Relaxed surfaces of Au2Bi3 (P63/mmc)

Miller indices refer to the conventional cell with roughly a = 4.8 Å, c = 14.2 Å. A slab's termination, or an adsorbate's site, needn't be the most stable one. Unless it was free, the lattice is the bulk crystal's, which may come from another functional.

A (0001) slab (4 Au and 6 Bi atoms), relaxed in r2SCAN:
10
Lattice="4.8438 0 0 -2.4219 4.1949 0 0 0 25.9217" pbc="T T F"
Bi 0 2.797 7.181
Au 2.422 1.398 8.11
Bi 0 0 9.355
Au 2.422 1.398 11.104
Bi 0 2.797 11.816
Bi 2.422 1.398 14.106
Au 0 2.797 14.818
Bi 0 0 16.567
Au 0 2.797 17.812
Bi 2.422 1.398 18.741

A (0001) slab with O2H added as an adsorbate (12 Au, 18 Bi, 1 H and 2 O atoms), relaxed in r2SCAN with the first 15 atoms held:
33
Lattice="0 8.3898 0 -7.2658 4.1949 0 0 0 25.9217" pbc="T T F"
Bi -4.844 2.797 5.931
Bi 0 2.797 5.931
Bi -2.422 6.991 5.931
Au -2.422 1.398 6.86
Au -4.844 5.593 6.86
Au 0 5.593 6.86
Bi 0 0 8.105
Bi -2.422 4.195 8.105
Bi -4.844 8.39 8.105
Au -2.422 1.398 9.854
Au -4.844 5.593 9.854
Au 0 5.593 9.854
Bi -4.844 2.797 10.566
Bi 0 2.797 10.566
Bi -2.422 6.991 10.566
Bi -2.432 1.58 12.789
Bi -0.013 5.727 12.801
Bi -4.831 5.767 12.787
Au -4.855 2.962 13.536
Au -7.258 7.149 13.539
Au -2.424 7.171 13.554
Bi -0.002 8.089 15.185
Bi -2.421 3.95 15.377
Bi -4.811 8.106 15.376
Au -0.005 2.457 16.39
Au -4.79 11.06 16.491
Au -2.435 6.906 16.58
Bi -2.4 1.403 17.573
Bi -4.892 5.556 17.564
Bi -7.214 10.267 17.766
O -6.817 12.048 18.975
O -0.742 8.153 19.768
H -0.374 8.105 20.661

A (0001) slab (12 Au and 18 Bi atoms), relaxed in r2SCAN with the first 15 atoms held:
30
Lattice="0 8.3898 0 -7.2658 4.1949 0 0 0 25.9217" pbc="T T F"
Bi -4.844 2.797 5.931
Bi 0 2.797 5.931
Bi -2.422 6.991 5.931
Au -2.422 1.398 6.86
Au -4.844 5.593 6.86
Au 0 5.593 6.86
Bi 0 0 8.105
Bi -2.422 4.195 8.105
Bi -4.844 8.39 8.105
Au -2.422 1.398 9.854
Au -4.844 5.593 9.854
Au 0 5.593 9.854
Bi -4.844 2.797 10.566
Bi 0 2.797 10.566
Bi -2.422 6.991 10.566
Bi -2.115 1.581 12.809
Bi -4.531 5.769 12.808
Bi -6.959 9.962 12.808
Au -4.555 2.967 13.558
Au -6.968 7.158 13.557
Au -2.126 7.169 13.556
Bi -7.191 4.224 15.315
Bi -2.35 4.218 15.323
Bi -4.765 8.415 15.316
Au -4.657 2.897 16.547
Au -7.072 7.099 16.546
Au -2.227 7.093 16.546
Bi -2.149 1.554 17.525
Bi -4.573 5.748 17.527
Bi -6.996 9.942 17.531
